Computed properties of Rb4Mg4Bi3As (I4mm)

This crystal was derived from RbMgSb (P4/nmm; itself a constructed crystal) by replacing Sb by As, then replacing 75% of the As by Bi in an ordered pattern.

How was it computed?
VASP relaxed the cell in HSE06, with PBE PAW potentials (Mg, As, Rb_sv, Bi_d), a 450 eV cutoff, Gaussian smearing of 0.02 eV, 25% exact exchange screened at 0.2 1/Å, and energies, forces and stresses corrected to twice the k-points along each axis by r2SCAN's change. A copy was also relaxed with r2SCAN (VASP).

Computing times, on virtual CPUs of a shared Intel Xeon server
Method | k-points | One run
HSE06 (VASP) | 3×3×3 | 6.4 min on 16 CPUs
r2SCAN (VASP) | 4×4×4 | 4.1 min on 2 CPUs
r2SCAN+D4 (VASP) | 4×4×4 | 6.2 min on 2 CPUs
SCAN+rVV10 (VASP) | 4×4×4 | 3.8 min on 2 CPUs
CAM-B3LYP (VASP) | 2×2×2 | 1.8 min on 8 CPUs
One run is the wall time to compute the 12-atom cell from scratch, at fixed geometry with those k-points, plus any analysis of its bands, orbitals and charges, which differs between methods. Semilocal runs correct the energies, forces and stresses of HSE06 (VASP) for a coarse k-mesh, and a single run's time leaves them out.

Spin-orbit coupling is left out of the properties listed below, though the crystal holds Bi. The HSE06 k-mesh is coarse, which can put its gap about 0.05 eV off.

Where are the atoms?
data_Rb4Mg4Bi3As
_symmetry_space_group_name_H-M 'I4mm'
_symmetry_Int_Tables_number 107
_cell_length_a 6.91
_cell_length_b 6.91
_cell_length_c 17.3
_cell_angle_alpha 90
_cell_angle_beta 90
_cell_angle_gamma 90
loop_
_atom_site_label
_atom_site_fract_x
_atom_site_fract_y
_atom_site_fract_z
Mg1 0.2591 0.2591 0.2528
Rb1 0 0.5 0.4235
Rb2 0 0 0.5752
Rb3 0 0 0.0747
Bi1 0 0.5 0.1543
Bi2 0 0 0.3485
As1 0 0 0.8348

What is known of its stability?
At 0 K, the machine-learned potential PET-OMat-S finds no imaginary vibration in a supercell of 48 atoms. Its HSE06 energy of mixing from RbMgAs and RbMgBi in the P4/nmm structure is +13 meV/atom.

What does the calculation predict?
Property | Method and value
Band gap (eV) | HSE06 gives 0.98, r2SCAN gives 0.94
Formation energy (eV/atom) | HSE06 gives −0.606, r2SCAN gives −0.660
Volume per atom (Å³) | HSE06 gives 34.42, r2SCAN gives 34.25

In HSE06 the gap is nearly direct in this ordered cell; the conduction edge is mainly Bi s and Rb s. CAM-B3LYP typically makes a semiconductor's gap 2.5 eV too wide. The hybrid CAM-B3LYP in the program VASP disagrees on the band gap, giving 3.30 eV. Local-orbital optB88-vdW in the program SIESTA disagrees on the band gap, giving 0.45 eV.